Relaxed structures from a DFT study of these cases:
- Ru in place of one Pt atom 1.0 Å below the Si-terminated PtSi(011) surface; axes b < a < c
- Ru in place of one Pt atom 4.0 Å below the Si-terminated PtSi(011) surface; axes b < a < c

They can include metastable forms, forms that only their symmetry keeps from distorting, and reference structures, such as a clean host or a free molecule. Many lattices were held, and may come from another functional. Learned potentials proposed many of the starting structures, and made any amorphous part.

A slab (31 Pt, 1 Ru and 32 Si atoms), relaxed in rev-vdW-DF2 with the first 20 atoms held:
64
Lattice="8.9815 0 0 -1.863 8.7861 0 0 0 24.9" pbc="T T F"
Si 0.197 2.176 5.5
Si 5.962 3.749 5.5
Si 3.756 6.569 5.5
Si 0.54 8.143 5.5
Pt 2.426 1.629 6.359
Pt 6.959 1.682 6.359
Pt 5.985 6.022 6.359
Pt 1.537 6.075 6.359
Pt -0.69 4.241 6.709
Pt 3.758 4.189 6.709
Pt -1.664 8.582 6.709
Pt 2.869 8.634 6.709
Si 4.755 2.121 7.567
Si 1.539 3.695 7.567
Si -0.667 6.514 7.567
Si 5.098 8.088 7.567
Si 1.659 0.991 8.597
Si 7.425 2.565 8.597
Si 5.218 5.384 8.597
Si 2.002 6.958 8.597
Pt 3.864 0.467 9.518
Pt 8.392 0.518 9.508
Pt 2.972 4.912 9.519
Pt 7.422 4.861 9.515
Pt 5.194 3.046 9.795
Pt 0.728 3.072 9.793
Pt -0.23 7.436 9.791
Pt 4.286 7.467 9.8
Si 6.167 0.959 10.646
Si 2.972 2.555 10.635
Si 0.744 5.348 10.631
Si 6.532 6.954 10.64
Si -0.152 1.409 11.736
Si 6.621 4.237 11.735
Si 3.421 5.829 11.74
Si 1.201 8.626 11.735
Pt -0.147 3.691 12.608
Pt 4.403 3.767 12.605
Pt -1.02 8.14 12.61
Pt 3.422 8.107 12.621
Pt 2.147 1.909 12.813
Pt 6.628 1.868 12.841
Pt 1.199 6.271 12.819
Pt 5.725 6.332 12.834
Si 4.391 1.456 13.72
Si 2.111 4.162 13.717
Si -1.02 5.814 13.721
Si 5.7 8.582 13.788
Si 1.14 0.338 14.932
Si 7.962 3.095 14.925
Si 4.756 4.728 14.903
Si 2.517 7.523 14.9
Pt 5.67 2.604 15.6
Pt 1.261 2.671 15.616
Pt 0.262 6.976 15.61
Pt 4.771 7.048 15.635
Pt 3.433 0.828 15.804
Ru 7.915 0.807 15.829
Pt 2.506 5.214 15.805
Pt 7.02 5.227 15.817
Si 7.024 7.574 16.612
Si 5.715 0.345 16.667
Si 3.479 3.129 16.758
Si 0.274 4.691 16.769

A slab (31 Pt, 1 Ru and 32 Si atoms), relaxed in rev-vdW-DF2 with the first 20 atoms held:
64
Lattice="8.9815 0 0 -1.863 8.7861 0 0 0 24.9" pbc="T T F"
Si 0.197 2.176 5.5
Si 5.962 3.749 5.5
Si 3.756 6.569 5.5
Si 0.54 8.143 5.5
Pt 2.426 1.629 6.359
Pt 6.959 1.682 6.359
Pt 5.985 6.022 6.359
Pt 1.537 6.075 6.359
Pt -0.69 4.241 6.709
Pt 3.758 4.189 6.709
Pt -1.664 8.582 6.709
Pt 2.869 8.634 6.709
Si 4.755 2.121 7.567
Si 1.539 3.695 7.567
Si -0.667 6.514 7.567
Si 5.098 8.088 7.567
Si 1.659 0.991 8.597
Si 7.425 2.565 8.597
Si 5.218 5.384 8.597
Si 2.002 6.958 8.597
Pt 3.853 0.458 9.515
Pt 8.381 0.512 9.496
Pt 2.978 4.925 9.529
Pt 7.426 4.855 9.501
Pt 0.732 3.073 9.792
Pt 5.201 3.059 9.785
Pt -0.265 7.419 9.796
Pt 4.293 7.473 9.796
Si 6.163 0.969 10.626
Si 2.98 2.558 10.628
Si 0.754 5.356 10.626
Si 6.505 6.922 10.707
Si -0.161 1.439 11.71
Si 1.174 8.626 11.724
Si 6.616 4.346 11.763
Si 3.461 5.852 11.75
Pt -0.132 3.711 12.577
Pt 4.383 3.773 12.593
Pt 3.395 8.126 12.61
Pt -1.063 8.167 12.602
Pt 2.148 1.915 12.814
Pt 6.631 1.919 12.803
Pt 1.177 6.278 12.811
Ru 5.706 6.316 12.847
Si 4.408 1.469 13.696
Si 2.102 4.18 13.699
Si -1.074 5.853 13.659
Si 5.653 8.55 13.678
Si 4.752 4.784 14.843
Si 1.187 0.37 14.894
Si 7.955 3.176 14.879
Si 2.526 7.573 14.897
Pt 5.675 2.642 15.584
Pt 1.247 2.706 15.603
Pt 0.251 7.019 15.583
Pt 4.801 7.101 15.616
Pt 3.433 0.893 15.783
Pt 7.908 0.868 15.754
Pt 2.493 5.26 15.773
Pt 6.998 5.275 15.766
Si 5.674 0.363 16.736
Si 3.49 3.198 16.726
Si 0.249 4.753 16.736
Si 7.03 7.568 16.723
